Relaxed structures: Fm-3m CsF(110) on R-3c Al2O3(0001)

4 cells of CsF(110) on 5 of Al2O3(0001), with [1-10] along [10-10]; the film is strained by −0.2% and −2.3% in the plane and +1.7% along its normal. The learned potential PET-MAD placed the film on the substrate, for up to three pairs of terminations. DFT then relaxed up to 6 Å on each side of the interface, with the rest of the substrate held and the rest of the film rigid, and the same atoms of each slab alone.

The interface (80 Al, 36 Cs, 36 F and 120 O atoms), relaxed in r2SCAN+rVV10:
272
Lattice="0 8.2256 0 -11.8726 -4.1128 0 0 0 50.4" pbc="T T F"
Al -7.123 -1.37 7.505
Al -9.498 2.742 7.505
Al -4.748 2.742 7.505
Al 0.001 2.742 7.505
Al -2.374 6.855 7.505
O -11.069 -2.845 7.698
O -8.802 -1.332 7.697
O -4.053 -1.332 7.697
O -10.998 0.062 7.698
O -6.249 0.062 7.698
O -1.5 0.062 7.698
O -8.694 1.268 7.698
O -3.945 1.268 7.698
O -11.176 2.781 7.697
O -6.427 2.781 7.697
O -1.678 2.781 7.697
O -8.623 4.175 7.698
O -3.874 4.175 7.698
O -6.32 5.381 7.698
O -1.571 5.381 7.698
Al -9.498 -2.743 8.581
Al -7.123 1.37 8.581
Al -2.374 1.37 8.581
Al -4.749 5.483 8.581
Al 0 5.483 8.581
Al -9.498 0 8.844
Al -4.749 0 8.844
Al 0 0 8.844
Al -7.123 4.112 8.844
Al -2.374 4.112 8.844
O -8.02 -2.742 9.846
O -10.239 -1.463 9.844
O -5.489 -1.463 9.844
O -7.861 0.089 9.845
O -3.112 0.089 9.845
O -10.395 1.371 9.846
O -5.646 1.371 9.846
O -0.896 1.371 9.846
O -7.864 2.649 9.844
O -3.115 2.649 9.844
O -10.235 4.202 9.845
O -5.486 4.202 9.845
O -0.737 4.202 9.845
O -3.271 5.484 9.846
O -0.74 6.762 9.844
Al -7.123 -1.372 10.719
Al -9.498 2.741 10.719
Al -4.749 2.741 10.719
Al 0 2.741 10.719
Al -2.374 6.854 10.719
Al -9.498 -2.742 11.176
Al -7.124 1.371 11.176
Al -2.375 1.371 11.176
Al -4.749 5.484 11.176
Al 0 5.484 11.176
O -11.145 -2.631 12.022
O -8.578 -1.371 12.022
O -11.145 -0.111 12.022
O -6.396 -0.111 12.022
O -1.647 -0.111 12.022
O -8.771 1.482 12.022
O -4.022 1.482 12.022
O -10.953 2.742 12.022
O -6.203 2.742 12.022
O -1.454 2.742 12.022
O -8.771 4.001 12.022
O -4.022 4.001 12.022
O -6.396 5.595 12.022
O -1.647 5.595 12.022
O -3.829 6.855 12.022
Al -9.498 0 12.86
Al -4.749 0 12.86
Al 0 0 12.86
Al -7.124 4.113 12.86
Al -2.374 4.113 12.86
Al -7.124 -1.371 13.342
Al -9.498 2.742 13.342
Al -4.749 2.742 13.342
Al 0 2.742 13.342
Al -2.374 6.855 13.342
O -10.225 -1.259 14.18
O -5.476 -1.259 14.18
O -8.044 0 14.18
O -3.295 0 14.18
O -10.225 1.26 14.18
O -5.476 1.26 14.18
O -0.727 1.259 14.18
O -7.851 2.853 14.18
O -3.102 2.853 14.18
O -10.418 4.113 14.18
O -5.669 4.113 14.18
O -0.92 4.113 14.18
O -7.851 5.372 14.18
O -3.102 5.372 14.18
O -0.727 6.966 14.18
Al -9.498 -2.742 15.019
Al -7.124 1.371 15.019
Al -2.374 1.371 15.019
Al -4.749 5.484 15.019
Al 0 5.484 15.019
Al -9.498 0 15.501
Al -4.749 0 15.501
Al 0 0 15.501
Al -7.124 4.113 15.501
Al -2.374 4.113 15.501
O -10.953 -2.742 16.339
O -8.771 -1.482 16.339
O -11.145 0.111 16.339
O -6.396 0.111 16.339
O -1.647 0.111 16.339
O -8.578 1.371 16.339
O -3.829 1.371 16.339
O -11.145 2.631 16.339
O -6.396 2.63 16.339
O -1.647 2.631 16.339
O -8.771 4.224 16.339
O -4.022 4.224 16.339
O -6.203 5.484 16.339
O -1.454 5.484 16.339
O -4.022 6.743 16.339
Al -7.124 -1.371 17.177
Al -9.498 2.742 17.177
Al -4.749 2.742 17.177
Al 0 2.742 17.177
Al -2.374 6.855 17.177
Al -9.498 -2.742 17.66
Al -7.124 1.371 17.66
Al -2.374 1.371 17.66
Al -4.749 5.484 17.66
Al 0 5.484 17.66
O -7.851 -2.631 18.498
O -10.418 -1.371 18.498
O -5.669 -1.371 18.498
O -7.851 -0.111 18.498
O -3.102 -0.111 18.498
O -10.225 1.482 18.498
O -5.476 1.482 18.498
O -0.727 1.482 18.498
O -8.044 2.742 18.498
O -3.295 2.742 18.498
O -10.225 4.001 18.498
O -5.476 4.001 18.498
O -0.727 4.001 18.498
O -3.102 5.595 18.498
O -0.92 6.855 18.498
Al -9.521 -0.025 19.358
Al -4.764 -0.024 19.358
Al -0.013 0.026 19.359
Al -7.111 4.14 19.38
Al -2.341 4.115 19.364
Al -9.496 2.739 19.697
Al -4.739 2.738 19.702
Al -7.131 -1.359 19.846
Al -0.007 2.741 19.845
Al -2.37 6.857 19.843
O -11.126 -2.846 20.659
O -8.789 -1.257 20.668
O -4.037 -1.261 20.658
O -10.965 0.006 20.661
O -6.22 0.011 20.672
O -1.443 0.009 20.656
O -8.77 1.365 20.745
O -4.026 1.362 20.738
O -11.03 2.808 20.735
O -6.286 2.821 20.749
O -1.657 2.841 20.666
O -8.624 4.055 20.719
O -6.409 5.375 20.67
O -1.649 5.365 20.661
O -3.922 4.057 20.751
Al -9.531 -2.697 21.72
Al -2.33 1.376 21.739
Al -0.024 5.448 21.733
Al -4.757 5.528 21.725
Al -7.112 1.328 21.786
Al -9.528 -0.041 21.979
Al -4.741 -0.028 21.976
Al -0.015 0.028 21.98
Al -2.351 4.123 21.996
Al -7.127 4.154 22.03
Al -9.508 2.727 22.254
Al -4.752 2.752 22.262
O -8.005 -2.746 22.821
O -7.941 0.06 22.842
O -3.146 0.062 22.795
O -10.361 1.319 22.803
O -5.585 1.325 22.819
O -0.855 1.336 22.845
O -7.861 2.71 22.811
O -3.106 2.71 22.829
O -10.279 4.192 22.79
O -5.53 4.209 22.829
O -0.798 4.195 22.847
O -3.224 5.474 22.81
O -0.697 6.814 22.781
O -10.253 -1.413 22.871
O -5.472 -1.405 22.86
Al -2.316 6.863 23.342
Al -7.123 -1.361 23.38
Al -0.041 2.753 23.407
F -7.133 -1.503 25.108
F -0.002 2.726 25.134
F -2.318 6.874 25.073
Cs -9.564 -3.213 25.462
Cs -9.395 0.925 25.522
Cs -4.151 1.102 25.482
Cs -4.533 5.052 25.465
F -6.775 1.406 26.342
F -9.969 3.193 27.747
Cs -1.061 7.446 27.677
F -9.904 -0.963 27.826
F -3.975 -0.921 27.835
F -3.931 3.291 27.778
Cs -0.987 3.365 27.759
Cs -6.91 -0.813 27.961
Cs -6.972 3.393 28.05
F -1.042 1.275 29.814
F -1 5.425 29.833
Cs -9.961 -2.917 29.93
Cs -9.921 1.2 29.893
Cs -3.998 1.226 29.881
Cs -3.957 5.337 29.944
F -6.966 1.286 29.986
F -6.96 5.393 30.097
F -9.929 -0.813 32.088
Cs -6.961 -0.813 32.088
F -3.993 -0.813 32.088
F -9.929 3.299 32.088
Cs -6.961 3.3 32.088
F -3.993 3.3 32.088
Cs -1.025 3.299 32.088
Cs -1.025 7.412 32.088
Cs -9.929 -2.87 34.226
Cs -9.929 1.243 34.226
F -6.961 1.243 34.226
Cs -3.993 1.243 34.226
F -1.025 1.243 34.226
F -6.961 5.356 34.226
Cs -3.993 5.356 34.226
F -1.025 5.356 34.226
F -9.929 -0.813 36.365
Cs -6.961 -0.813 36.365
F -3.993 -0.813 36.365
F -9.929 3.299 36.365
Cs -6.961 3.3 36.365
F -3.993 3.3 36.365
Cs -1.025 3.299 36.365
Cs -1.025 7.412 36.365
Cs -9.943 -2.873 38.535
Cs -9.943 1.24 38.535
F -6.974 1.247 38.477
Cs -4.007 1.24 38.535
F -1.038 1.247 38.477
F -6.974 5.359 38.477
Cs -4.007 5.353 38.535
F -1.038 5.359 38.477
Cs -6.955 -0.808 40.66
Cs -6.955 3.305 40.66
Cs -1.018 3.305 40.66
Cs -1.018 7.418 40.66
F -9.932 -0.816 40.81
F -3.995 -0.816 40.81
F -9.932 3.297 40.81
F -3.995 3.297 40.81
F -6.965 1.253 42.62
F -1.029 1.253 42.62
F -6.965 5.366 42.62
F -1.029 5.366 42.62
Cs -9.929 -2.874 42.817
Cs -9.929 1.239 42.817
Cs -3.993 1.239 42.817
Cs -3.993 5.352 42.817

The strained slab of Fm-3m CsF(110) alone (36 Cs and 36 F atoms), relaxed in r2SCAN+rVV10:
72
Lattice="0 8.2256 0 -11.8726 -4.1128 0 0 0 30.24" pbc="T T F"
Cs -9.94 -2.865 6.579
Cs -9.932 1.249 6.581
Cs -3.998 1.248 6.582
Cs -4 5.36 6.578
F -6.97 1.256 6.737
F -1.036 1.257 6.735
F -6.973 5.368 6.734
F -1.035 5.369 6.734
F -9.936 -0.807 8.57
F -4 -0.809 8.57
F -9.937 3.306 8.571
F -3.999 3.307 8.571
Cs -6.967 -0.803 8.703
Cs -6.967 3.314 8.704
Cs -1.03 3.313 8.704
Cs -1.032 7.424 8.703
Cs -9.937 -2.859 10.842
Cs -9.937 1.255 10.839
Cs -4.002 1.256 10.842
Cs -3.998 5.368 10.838
F -6.971 1.256 10.897
F -1.034 1.256 10.897
F -6.969 5.368 10.899
F -1.033 5.369 10.898
F -9.934 -0.801 13
Cs -6.965 -0.801 13
F -3.997 -0.801 13
F -9.934 3.312 13
Cs -6.965 3.312 13
F -3.997 3.312 13
Cs -1.029 3.312 13
Cs -1.029 7.425 13
Cs -9.934 -2.857 15.138
Cs -9.934 1.256 15.138
F -6.965 1.256 15.138
Cs -3.997 1.256 15.138
F -1.029 1.256 15.138
F -6.965 5.368 15.138
Cs -3.997 5.368 15.138
F -1.029 5.368 15.138
F -9.934 -0.801 17.277
Cs -6.965 -0.801 17.277
F -3.997 -0.801 17.277
F -9.934 3.312 17.277
Cs -6.965 3.312 17.277
F -3.997 3.312 17.277
Cs -1.029 3.312 17.277
Cs -1.029 7.425 17.277
Cs -9.948 -2.86 19.447
Cs -9.948 1.253 19.447
F -6.979 1.259 19.389
Cs -4.011 1.253 19.447
F -1.043 1.259 19.389
F -6.979 5.372 19.389
Cs -4.011 5.365 19.447
F -1.043 5.372 19.389
Cs -6.959 -0.795 21.572
Cs -6.959 3.317 21.572
Cs -1.023 3.317 21.572
Cs -1.023 7.43 21.572
F -9.936 -0.804 21.722
F -4 -0.804 21.722
F -9.936 3.309 21.722
F -4 3.309 21.722
F -6.97 1.265 23.532
F -1.033 1.265 23.532
F -6.97 5.378 23.532
F -1.033 5.378 23.532
Cs -9.934 -2.861 23.729
Cs -9.934 1.251 23.729
Cs -3.997 1.251 23.729
Cs -3.997 5.364 23.729
